Relaxed structures from a DFT study of Co substituting for Sc at the Σ5 (210)[001] symmetric tilt grain boundary in L12 Al3Sc

They can include metastable forms and reference structures, such as a clean host or a free molecule. Learned potentials proposed many of the starting structures, and made any amorphous part.

A periodic cell (Al81CoSc26, net moment 0.7 μB), relaxed in r2SCAN:
108
Lattice="12.2598 0 0 0 12.2598 0 0 0 12.2598" pbc="T T T"
Al 1.94 1.943 0
Al 10.321 1.941 0.004
Al 1.94 10.325 0.001
Al 10.318 10.323 0.004
Co 12.245 0.006 0.715
Al 2.018 0.002 2.032
Al 6.128 0.003 2.045
Al 10.231 0.003 2.04
Al 4.066 2.036 2.03
Al 8.191 2.037 2.032
Al 12.258 2.028 2.037
Al 2.032 4.071 2.031
Al 6.13 4.093 2.031
Al 10.225 4.071 2.032
Al -0.001 6.133 2.046
Al 4.088 6.133 2.03
Al 8.168 6.133 2.031
Al 2.032 8.197 2.031
Al 6.129 8.173 2.031
Al 10.225 8.196 2.031
Al 4.065 10.229 2.029
Al 8.19 10.23 2.032
Al 12.258 10.24 2.036
Sc 4.081 0.003 4.082
Sc 8.177 0.003 4.086
Sc 12.257 0.003 4.113
Al 2.041 2.046 4.085
Al 6.128 2.046 4.081
Al 10.215 2.047 4.087
Sc 4.082 4.088 4.071
Sc 8.174 4.089 4.072
Sc 12.258 4.086 4.085
Al 2.041 6.133 4.081
Al 6.129 6.133 4.073
Al 10.216 6.134 4.081
Sc -0.001 8.18 4.084
Sc 4.082 8.178 4.07
Sc 8.174 8.178 4.072
Al 2.041 10.22 4.084
Al 6.128 10.221 4.082
Al 10.215 10.22 4.086
Al 2.046 0.003 6.133
Al 6.128 0.003 6.126
Al 10.211 0.003 6.134
Al 4.088 2.048 6.126
Al 8.169 2.048 6.126
Al -0.001 2.051 6.133
Al 2.044 4.091 6.126
Al 6.129 4.085 6.128
Al 10.214 4.092 6.126
Al -0.001 6.134 6.126
Al 4.081 6.133 6.128
Al 8.176 6.133 6.129
Al 2.043 8.176 6.126
Al 6.128 8.182 6.128
Al 10.215 8.175 6.126
Al 0 10.215 6.133
Al 4.088 10.219 6.125
Al 8.169 10.219 6.126
Sc 0.001 0.004 8.141
Sc 4.089 0.004 8.168
Sc 8.169 0.003 8.168
Al 2.033 2.038 8.178
Al 6.129 2.049 8.174
Al 10.225 2.038 8.18
Sc -0.001 4.094 8.168
Sc 4.074 4.078 8.18
Sc 8.185 4.078 8.18
Al 2.045 6.133 8.174
Al 6.129 6.133 8.179
Al 10.214 6.134 8.175
Sc -0.001 8.173 8.167
Sc 4.073 8.189 8.18
Sc 8.185 8.188 8.179
Al 2.034 10.228 8.177
Al 6.128 10.218 8.174
Al 10.225 10.229 8.178
Al 6.13 0.003 10.209
Al 4.064 2.032 10.221
Al 8.196 2.032 10.222
Al 2.028 4.067 10.221
Al 6.129 4.087 10.214
Al 10.231 4.067 10.222
Al 4.084 6.134 10.214
Al 8.176 6.134 10.214
Al 12.258 6.133 10.209
Al 2.027 8.2 10.221
Al 6.128 8.179 10.214
Al 10.23 8.198 10.221
Al 4.063 10.234 10.221
Al 8.194 10.235 10.222
Al 1.972 0.004 10.26
Al 10.289 0.004 10.263
Al 0.001 1.976 10.259
Al 0 10.29 10.258
Al 6.129 6.133 12.248
Sc 4.112 0.004 12.254
Sc 8.147 0.003 12.255
Al 6.13 2.048 12.258
Sc -0.001 4.116 12.254
Sc 4.074 4.078 12.252
Sc 8.185 4.077 12.253
Al 2.044 6.133 12.257
Al 10.213 6.133 12.257
Sc -0.001 8.152 12.255
Sc 4.073 8.188 12.253
Sc 8.184 8.189 12.253
Al 6.128 10.218 12.258

A periodic cell (Al126CoSc41), relaxed in r2SCAN with the first 24 atoms held:
168
Lattice="12.2598 0 0 0 9.1379 0 0 0 26.415" pbc="T T T"
Al 2.043 1.541 0.216
Al 6.13 1.541 0.216
Al 10.217 1.541 0.216
Sc 0 8.482 0.871
Sc 4.087 8.482 0.871
Sc 8.173 8.482 0.871
Al 2.043 4.019 1.262
Al 6.13 4.019 1.262
Al 10.217 4.019 1.262
Al 0 2.273 1.929
Al 4.087 2.273 1.929
Al 8.173 2.273 1.929
Al 0 6.841 24.487
Al 4.087 6.841 24.487
Al 8.173 6.841 24.487
Al 2.043 8.588 25.153
Al 6.13 8.588 25.153
Al 10.217 8.588 25.153
Sc 0 3.913 25.544
Sc 4.087 3.913 25.544
Sc 8.173 3.913 25.544
Al 2.043 6.11 26.199
Al 6.13 6.11 26.199
Al 10.217 6.11 26.199
Al 2.048 6.929 2.255
Al 6.131 6.929 2.26
Al 10.215 6.929 2.255
Al 2.047 0.464 2.864
Al 6.13 0.466 2.871
Al 10.213 0.463 2.865
Sc 0 5.034 2.973
Sc 4.093 5.032 2.974
Sc 8.167 5.031 2.975
Al -0.001 7.804 3.827
Al 4.086 7.8 3.836
Al 8.172 7.8 3.836
Al 2.047 3.206 3.884
Al 6.127 3.202 3.892
Al 10.21 3.206 3.884
Sc 12.258 1.394 4.741
Sc 4.078 1.388 4.766
Sc 8.178 1.388 4.766
Al 2.05 5.937 4.81
Al 6.129 5.93 4.826
Al 10.208 5.936 4.81
Al 4.087 4.119 5.715
Al 8.168 4.119 5.715
Al 12.258 4.116 5.695
Al 2.035 8.692 5.67
Al 6.128 8.698 5.669
Al 10.223 8.691 5.67
Al 2.035 2.289 6.611
Al 6.128 2.296 6.621
Al 10.221 2.29 6.611
Sc 4.089 6.864 6.616
Sc 8.169 6.865 6.616
Sc 12.259 6.861 6.58
Al 4.072 0.464 7.532
Al 8.185 0.464 7.531
Al 2.038 5.04 7.537
Al 10.219 5.04 7.538
Al 12.258 0.451 7.563
Al 6.129 5.037 7.591
Sc 12.258 3.22 8.415
Al 1.992 7.804 8.448
Al 6.128 7.789 8.416
Al 10.264 7.804 8.448
Sc 4.066 3.208 8.476
Sc 8.19 3.209 8.476
Al 1.998 1.364 9.325
Al 6.128 1.377 9.329
Al 10.258 1.364 9.324
Al 12.257 5.983 9.339
Al 4.041 5.941 9.403
Al 8.216 5.942 9.403
Al 2.012 4.155 10.325
Al 10.242 4.155 10.324
Sc 4.076 8.671 10.277
Sc 8.179 8.672 10.278
Al 6.126 4.078 10.355
Al 6.127 6.738 10.949
Al 1.877 6.867 10.987
Al 10.375 6.865 10.989
Al 12.258 2.341 11.17
Al 4.047 2.263 11.269
Al 8.207 2.263 11.268
Al 1.713 0.359 11.775
Al 10.546 0.357 11.771
Al 6.128 0.587 11.939
Sc 4.057 5.157 12.3
Sc 8.197 5.157 12.3
Sc 12.257 5.151 12.36
Co 12.258 7.791 12.445
Al 2.005 2.913 12.954
Al 10.247 2.91 12.952
Al 6.125 3.041 12.979
Al 2.175 7.602 13.45
Al 6.127 7.625 13.398
Al 10.082 7.604 13.451
Sc 4.065 0.728 14.031
Sc 8.193 0.729 14.03
Sc 12.258 0.691 14.126
Al 2.081 5.069 14.447
Al 6.13 5.144 14.439
Al 10.177 5.068 14.446
Al 12.258 6.873 14.949
Al 4.103 6.862 15.138
Al 8.153 6.862 15.137
Al 6.13 2.215 15.448
Al 2.062 2.251 15.46
Al 10.197 2.253 15.459
Al 6.131 8.692 16.045
Al 2.069 8.698 16.057
Al 10.191 8.699 16.057
Sc -0.001 4.137 16.152
Sc 4.111 4.122 16.194
Sc 8.148 4.123 16.194
Al 4.089 1.35 17.024
Al 8.17 1.35 17.024
Al 12.258 1.375 17.037
Al 2.051 5.961 17.047
Al 10.209 5.961 17.047
Al 6.131 5.949 17.093
Sc -0.001 7.765 17.896
Sc 4.091 7.76 17.95
Al 2.041 3.235 18.015
Al 6.129 3.218 18.022
Al 10.216 3.235 18.016
Sc 8.168 7.76 17.951
Al 2.038 0.463 18.846
Al 10.222 0.462 18.846
Al 6.13 0.462 18.853
Al 4.08 5.04 18.913
Al 8.176 5.04 18.913
Al 12.258 5.049 18.889
Sc 4.085 2.293 19.805
Sc 8.174 2.294 19.806
Sc 12.259 2.303 19.805
Al 2.038 6.864 19.794
Al 6.129 6.864 19.811
Al 10.22 6.864 19.793
Al 4.085 8.688 20.703
Al 8.174 8.688 20.703
Al 12.258 8.688 20.689
Al 2.041 4.126 20.758
Al 6.128 4.124 20.766
Al 10.215 4.126 20.758
Al 2.04 1.364 21.595
Al 6.129 1.363 21.599
Al 10.218 1.363 21.595
Sc -0.001 5.962 21.661
Sc 4.083 5.961 21.668
Sc 8.174 5.962 21.667
Al 2.039 7.774 22.525
Al 6.127 7.774 22.529
Al 10.216 7.774 22.525
Al -0.001 3.23 22.58
Al 4.084 3.229 22.584
Al 8.174 3.229 22.584
Sc -0.001 0.457 23.434
Sc 4.084 0.459 23.438
Sc 8.175 0.459 23.438
Al 2.039 5.031 23.55
Al 6.127 5.032 23.551
Al 10.215 5.032 23.55
Al 2.04 2.357 24.159
Al 6.129 2.357 24.158
Al 10.218 2.357 24.159

A periodic cell (Al126CoSc41), relaxed in r2SCAN with the first 24 atoms held:
168
Lattice="12.2598 0 0 0 9.1379 0 0 0 26.415" pbc="T T T"
Al 2.043 1.541 0.216
Al 6.13 1.541 0.216
Al 10.217 1.541 0.216
Sc 0 8.482 0.871
Sc 4.087 8.482 0.871
Sc 8.173 8.482 0.871
Al 2.043 4.019 1.262
Al 6.13 4.019 1.262
Al 10.217 4.019 1.262
Al 0 2.273 1.929
Al 4.087 2.273 1.929
Al 8.173 2.273 1.929
Al 0 6.841 24.487
Al 4.087 6.841 24.487
Al 8.173 6.841 24.487
Al 2.043 8.588 25.153
Al 6.13 8.588 25.153
Al 10.217 8.588 25.153
Sc 0 3.913 25.544
Sc 4.087 3.913 25.544
Sc 8.173 3.913 25.544
Al 2.043 6.11 26.199
Al 6.13 6.11 26.199
Al 10.217 6.11 26.199
Al 2.043 6.909 2.261
Al 6.121 6.908 2.268
Al 10.208 6.909 2.259
Al 2.041 0.445 2.871
Al 6.12 0.445 2.872
Al 10.206 0.445 2.869
Sc 4.08 5.009 2.994
Sc 8.161 5.011 2.988
Sc 12.253 5.013 2.978
Al 8.161 7.772 3.846
Al 12.251 7.774 3.834
Al 2.033 3.174 3.889
Al 6.113 3.173 3.891
Al 10.2 3.172 3.883
Al 4.073 7.771 3.855
Sc 4.073 1.354 4.775
Sc 8.145 1.35 4.772
Sc 12.25 1.351 4.758
Al 2.035 5.901 4.826
Al 6.107 5.903 4.843
Al 10.196 5.902 4.817
Al 4.07 4.079 5.734
Al 8.141 4.082 5.713
Al 12.241 4.072 5.69
Al 6.099 8.649 5.698
Al 2.032 8.651 5.697
Al 10.199 8.651 5.679
Al 2.028 2.234 6.62
Al 6.092 2.236 6.637
Al 10.191 2.232 6.596
Sc 8.147 6.826 6.63
Sc 12.248 6.816 6.597
Sc 4.055 6.817 6.658
Al 12.251 0.402 7.532
Al 2.027 4.966 7.545
Al 10.176 4.97 7.508
Al 4.053 0.403 7.598
Al 8.137 0.4 7.553
Al 6.091 5.005 7.615
Sc 8.124 3.131 8.443
Sc 12.23 3.133 8.42
Sc 4.049 3.146 8.491
Al 2.009 7.699 8.521
Al 10.225 7.718 8.458
Al 6.083 7.758 8.473
Al 10.176 1.284 9.305
Al 12.243 5.879 9.256
Al 2.021 1.309 9.377
Al 6.086 1.313 9.386
Al 8.173 5.868 9.406
Al 3.955 5.868 9.499
Al 10.082 4.013 10.213
Sc 8.207 8.591 10.345
Sc 0.033 8.664 10.344
Al 1.993 3.942 10.413
Al 6.111 4.083 10.355
Sc 3.927 8.604 10.51
Al 6.1 6.725 10.957
Al 12.121 2.241 11.121
Al 10.399 6.591 11.069
Al 4.133 2.34 11.332
Al 8.164 2.302 11.288
Co 12.049 4.644 11.274
Al 1.627 6.358 11.351
Al 6.15 0.597 11.96
Al 10.207 0.646 11.975
Al 2.026 1.074 12.189
Sc 8.178 5.239 12.347
Sc 4.153 5.223 12.399
Al 6.149 3.067 13.027
Al 10.271 3.13 13.026
Al 1.001 3.526 13.07
Al 11.352 5.469 13.402
Al 6.178 7.648 13.389
Al 10.063 7.734 13.449
Al 2.161 7.887 13.363
Sc 4.238 0.689 14.14
Sc 8.157 0.746 14.11
Sc 12.2 0.742 14.116
Al 2.089 5.396 14.414
Al 6.196 5.202 14.468
Al 4.154 6.98 15.136
Al 2.107 2.35 15.225
Al 8.185 6.937 15.156
Al 0.062 7.098 15.178
Al 6.176 2.297 15.502
Al 10.244 2.252 15.475
Sc 0.034 4.232 16.029
Al 2.088 8.81 16.05
Sc 4.125 4.22 16.15
Sc 8.257 4.188 16.101
Al 6.184 8.736 16.073
Al 10.229 8.78 16.098
Al 8.203 1.431 17.049
Al 0.072 1.458 16.997
Al 4.098 1.452 17.013
Al 10.26 6.036 17.01
Al 2.07 6.036 17.06
Al 6.171 6.011 17.087
Al 2.063 3.285 17.93
Sc 0.031 7.85 17.95
Sc 4.113 7.843 17.936
Al 6.168 3.303 18.013
Al 10.266 3.318 17.958
Sc 8.203 7.83 17.958
Al 2.068 0.53 18.846
Al 6.154 0.532 18.843
Al 10.25 0.54 18.836
Al 0.036 5.098 18.855
Al 4.104 5.1 18.889
Al 8.213 5.091 18.879
Sc 0.025 2.356 19.781
Sc 4.101 2.354 19.784
Sc 8.206 2.357 19.797
Al 2.065 6.919 19.793
Al 6.151 6.914 19.797
Al 10.243 6.9 19.778
Al 2.059 4.172 20.731
Al 10.24 4.172 20.744
Al 0.018 8.739 20.698
Al 4.105 8.739 20.701
Al 8.195 8.736 20.701
Al 6.149 4.168 20.75
Al 2.059 1.409 21.59
Al 6.144 1.404 21.592
Al 10.237 1.411 21.589
Sc 0.016 5.998 21.649
Sc 4.1 5.997 21.652
Sc 8.192 5.996 21.651
Al 2.055 7.806 22.523
Al 6.141 7.805 22.525
Al 10.23 7.804 22.523
Al 0.013 3.261 22.571
Al 4.097 3.259 22.574
Al 8.185 3.261 22.577
Sc 0.01 0.483 23.439
Sc 4.094 0.482 23.445
Sc 8.185 0.481 23.439
Al 2.048 5.053 23.54
Al 6.136 5.052 23.544
Al 10.224 5.053 23.543
Al 2.049 2.379 24.155
Al 6.137 2.377 24.154
Al 10.225 2.381 24.154

A periodic cell (Al126CoSc41), relaxed in r2SCAN with the first 24 atoms held:
168
Lattice="12.2598 0 0 0 9.1379 0 0 0 26.415" pbc="T T T"
Al 2.043 1.541 0.216
Al 6.13 1.541 0.216
Al 10.217 1.541 0.216
Sc 0 8.482 0.871
Sc 4.087 8.482 0.871
Sc 8.173 8.482 0.871
Al 2.043 4.019 1.262
Al 6.13 4.019 1.262
Al 10.217 4.019 1.262
Al 0 2.273 1.929
Al 4.087 2.273 1.929
Al 8.173 2.273 1.929
Al 0 6.841 24.487
Al 4.087 6.841 24.487
Al 8.173 6.841 24.487
Al 2.043 8.588 25.153
Al 6.13 8.588 25.153
Al 10.217 8.588 25.153
Sc 0 3.913 25.544
Sc 4.087 3.913 25.544
Sc 8.173 3.913 25.544
Al 2.043 6.11 26.199
Al 6.13 6.11 26.199
Al 10.217 6.11 26.199
Al 2.049 6.933 2.256
Al 6.131 6.928 2.259
Al 10.214 6.933 2.256
Al 2.047 0.47 2.862
Al 6.129 0.467 2.868
Al 10.213 0.47 2.863
Sc 0 5.04 2.97
Sc 4.09 5.035 2.975
Sc 8.169 5.035 2.975
Al -0.001 7.813 3.821
Al 4.089 7.801 3.84
Al 8.17 7.801 3.84
Al 2.048 3.212 3.88
Al 6.128 3.213 3.893
Al 10.208 3.212 3.881
Sc 12.258 1.41 4.738
Sc 4.085 1.393 4.755
Sc 8.171 1.392 4.756
Al 2.05 5.948 4.814
Al 6.129 5.939 4.827
Al 10.208 5.947 4.814
Al 4.091 4.131 5.714
Al 8.164 4.131 5.714
Al 12.258 4.137 5.696
Al 2.035 8.707 5.664
Al 6.128 8.693 5.661
Al 10.223 8.707 5.665
Al 2.05 2.315 6.587
Al 6.128 2.304 6.614
Al 10.208 2.315 6.588
Sc 4.071 6.878 6.633
Sc 8.185 6.878 6.634
Sc 12.259 6.87 6.57
Al -0.001 0.501 7.463
Al 4.069 0.473 7.521
Al 8.188 0.472 7.522
Al 6.129 5.038 7.576
Al 2.027 5.065 7.56
Al 10.23 5.063 7.56
Sc -0.001 3.218 8.41
Al 6.127 7.786 8.413
Sc 4.066 3.209 8.465
Sc 8.191 3.207 8.466
Al 1.913 7.858 8.492
Al 10.342 7.854 8.494
Al 2.043 1.408 9.292
Al 6.129 1.377 9.323
Al 10.219 1.404 9.295
Al 4.045 5.926 9.406
Al 8.208 5.925 9.405
Al 12.255 5.971 9.379
Co 0.006 0.281 9.831
Al 2.028 4.12 10.336
Al 6.125 4.073 10.345
Al 10.226 4.116 10.336
Sc 4.096 8.657 10.256
Sc 8.158 8.655 10.257
Al 6.125 6.73 10.951
Al 1.927 6.818 10.965
Al 10.317 6.809 10.968
Al 12.258 2.312 11.174
Al 4.025 2.239 11.267
Al 8.23 2.236 11.266
Al 1.724 0.348 11.743
Al 10.54 0.341 11.738
Al 6.128 0.568 11.934
Sc 4.052 5.142 12.311
Sc 8.201 5.137 12.31
Sc 12.258 5.118 12.345
Al 10.259 2.892 12.95
Al 1.995 2.898 12.952
Al 6.123 3.021 12.982
Al 6.128 7.606 13.39
Al 2.012 7.566 13.455
Al 10.244 7.566 13.456
Sc 4.031 0.685 14.014
Sc 8.226 0.686 14.016
Sc 12.258 0.654 14.147
Al 6.129 5.135 14.432
Al 2.042 5.05 14.451
Al 10.216 5.047 14.451
Al 12.257 6.817 15.142
Al 4.069 6.854 15.097
Al 8.187 6.853 15.097
Al 6.129 2.185 15.435
Al 2.046 2.221 15.456
Al 10.213 2.224 15.456
Al 6.131 8.669 16.023
Al 2.049 8.677 16.067
Al 10.211 8.677 16.068
Sc -0.001 4.096 16.197
Sc 4.103 4.107 16.173
Sc 8.155 4.107 16.175
Al -0.001 1.341 17.047
Al 4.087 1.332 17.015
Al 8.171 1.332 17.015
Al 2.046 5.931 17.072
Al 6.13 5.932 17.076
Al 10.213 5.932 17.071
Sc -0.001 7.746 17.945
Sc 4.088 7.743 17.936
Sc 8.169 7.743 17.937
Al 2.049 3.208 18.02
Al 6.129 3.2 18.006
Al 10.209 3.209 18.02
Al 6.13 0.445 18.839
Al 2.045 0.446 18.854
Al 10.213 0.445 18.855
Al 4.088 5.023 18.905
Al 8.168 5.023 18.905
Al 12.258 5.023 18.915
Sc -0.001 2.281 19.808
Sc 4.089 2.28 19.803
Sc 8.168 2.28 19.803
Al 2.043 6.847 19.803
Al 10.213 6.847 19.803
Al 6.128 6.852 19.802
Al 4.087 8.674 20.698
Al 8.171 8.675 20.698
Al 12.258 8.675 20.703
Al 2.043 4.111 20.762
Al 6.128 4.111 20.76
Al 10.214 4.111 20.762
Al 2.043 1.352 21.597
Al 6.129 1.352 21.596
Al 10.214 1.352 21.597
Sc 4.086 5.95 21.667
Sc 8.17 5.951 21.666
Sc 12.259 5.951 21.669
Al 2.042 7.765 22.529
Al 6.128 7.765 22.527
Al 10.213 7.765 22.528
Al 4.086 3.22 22.583
Al 8.172 3.22 22.583
Al 12.258 3.22 22.584
Sc 0 0.452 23.435
Sc 4.086 0.452 23.434
Sc 8.173 0.452 23.433
Al 2.04 5.025 23.552
Al 6.127 5.026 23.551
Al 10.213 5.025 23.551
Al 2.042 2.35 24.159
Al 6.129 2.35 24.159
Al 10.215 2.35 24.159

A periodic cell (Al126CoSc41, net moment 0.1 μB), relaxed in r2SCAN with the first 24 atoms held:
168
Lattice="12.2598 0 0 0 9.1379 0 0 0 26.415" pbc="T T T"
Al 2.043 1.541 0.216
Al 6.13 1.541 0.216
Al 10.217 1.541 0.216
Sc 0 8.482 0.871
Sc 4.087 8.482 0.871
Sc 8.173 8.482 0.871
Al 2.043 4.019 1.262
Al 6.13 4.019 1.262
Al 10.217 4.019 1.262
Al 0 2.273 1.929
Al 4.087 2.273 1.929
Al 8.173 2.273 1.929
Al 0 6.841 24.487
Al 4.087 6.841 24.487
Al 8.173 6.841 24.487
Al 2.043 8.588 25.153
Al 6.13 8.588 25.153
Al 10.217 8.588 25.153
Sc 0 3.913 25.544
Sc 4.087 3.913 25.544
Sc 8.173 3.913 25.544
Al 2.043 6.11 26.199
Al 6.13 6.11 26.199
Al 10.217 6.11 26.199
Al 2.05 6.928 2.253
Al 6.131 6.926 2.258
Al 10.213 6.927 2.253
Al 2.045 0.465 2.863
Al 6.13 0.463 2.871
Al 10.215 0.465 2.864
Sc 0 5.03 2.967
Sc 4.093 5.028 2.973
Sc 8.167 5.028 2.975
Al 0 7.797 3.822
Al 4.089 7.798 3.836
Al 8.169 7.798 3.837
Al 2.044 3.198 3.88
Al 6.128 3.201 3.892
Al 10.212 3.199 3.88
Sc 12.259 1.382 4.749
Sc 4.08 1.389 4.768
Sc 8.176 1.389 4.767
Al 2.05 5.93 4.803
Al 6.129 5.928 4.823
Al 10.208 5.929 4.803
Al 4.095 4.117 5.718
Al 8.16 4.117 5.718
Al 12.258 4.11 5.679
Al 2.042 8.689 5.658
Al 6.128 8.695 5.669
Al 10.214 8.689 5.657
Al 2.034 2.275 6.615
Al 6.128 2.296 6.624
Al 10.222 2.274 6.616
Sc 4.086 6.86 6.613
Sc 8.169 6.86 6.614
Sc 12.258 6.852 6.569
Al 12.258 0.449 7.538
Al 4.066 0.459 7.535
Al 8.188 0.458 7.534
Al 2.05 5.031 7.536
Al 10.207 5.029 7.536
Al 6.129 5.035 7.59
Sc 12.258 3.242 8.389
Al 2.021 7.799 8.393
Al 6.127 7.789 8.422
Al 10.23 7.795 8.39
Sc 4.067 3.195 8.482
Sc 8.19 3.193 8.483
Al 1.937 1.345 9.337
Al 10.321 1.343 9.339
Al 6.129 1.372 9.331
Al 12.257 5.918 9.32
Al 4.032 5.948 9.402
Al 8.221 5.947 9.402
Co 12.249 8.313 9.661
Al 2.01 4.159 10.314
Al 10.245 4.157 10.314
Sc 4.072 8.69 10.293
Sc 8.184 8.688 10.295
Al 6.126 4.079 10.372
Al 6.125 6.743 10.949
Al 1.866 6.883 10.921
Al 10.383 6.878 10.921
Al 0 2.428 11.18
Al 4.024 2.28 11.281
Al 8.231 2.279 11.28
Al 1.518 0.31 11.725
Al 10.753 0.3 11.718
Al 6.128 0.627 11.945
Sc 4.017 5.191 12.299
Sc 8.239 5.192 12.299
Sc 12.258 5.193 12.394
Al 1.982 2.927 12.956
Al 10.272 2.922 12.954
Al 6.125 3.08 12.987
Al 2.033 7.599 13.45
Al 10.222 7.598 13.449
Al 6.128 7.66 13.381
Sc 4.027 0.724 14.02
Sc 8.23 0.724 14.02
Sc -0.001 0.684 14.187
Al 6.13 5.198 14.413
Al 2.047 5.086 14.46
Al 10.212 5.084 14.459
Al 4.073 6.896 15.1
Al 8.184 6.896 15.101
Al 12.258 6.853 15.138
Al 6.13 2.208 15.434
Al 2.048 2.256 15.459
Al 10.211 2.257 15.458
Al 6.132 8.7 16.024
Al 2.054 8.706 16.071
Al 10.207 8.706 16.072
Sc -0.001 4.131 16.194
Sc 4.109 4.136 16.163
Sc 8.15 4.137 16.164
Al 4.088 1.361 17.015
Al 8.171 1.36 17.015
Al -0.001 1.373 17.052
Al 2.049 5.96 17.073
Al 6.131 5.962 17.072
Al 10.21 5.961 17.072
Sc -0.001 7.772 17.944
Sc 4.09 7.77 17.939
Sc 8.168 7.77 17.94
Al 2.051 3.237 18.02
Al 6.13 3.226 18.002
Al 10.208 3.237 18.021
Al 6.13 0.47 18.839
Al 2.046 0.469 18.856
Al 10.212 0.468 18.857
Al 4.089 5.045 18.901
Al 8.167 5.045 18.901
Al 12.258 5.047 18.916
Sc -0.001 2.303 19.81
Sc 4.09 2.301 19.803
Sc 8.168 2.301 19.804
Al 2.044 6.867 19.804
Al 6.129 6.872 19.802
Al 10.214 6.868 19.804
Al 4.088 8.693 20.701
Al 8.171 8.693 20.701
Al 12.258 8.694 20.705
Al 2.043 4.129 20.762
Al 6.128 4.128 20.758
Al 10.214 4.129 20.763
Al 2.043 1.367 21.598
Al 6.13 1.367 21.596
Al 10.215 1.367 21.598
Sc 4.087 5.965 21.665
Sc 8.17 5.965 21.665
Sc 12.259 5.965 21.668
Al 2.042 7.777 22.529
Al 6.128 7.778 22.526
Al 10.213 7.777 22.529
Al 4.086 3.232 22.583
Al 8.172 3.232 22.582
Al 12.259 3.232 22.585
Sc 0 0.461 23.44
Sc 4.086 0.461 23.437
Sc 8.172 0.461 23.437
Al 2.041 5.033 23.551
Al 6.127 5.034 23.55
Al 10.213 5.033 23.551
Al 2.043 2.359 24.159
Al 6.13 2.358 24.158
Al 10.214 2.359 24.159
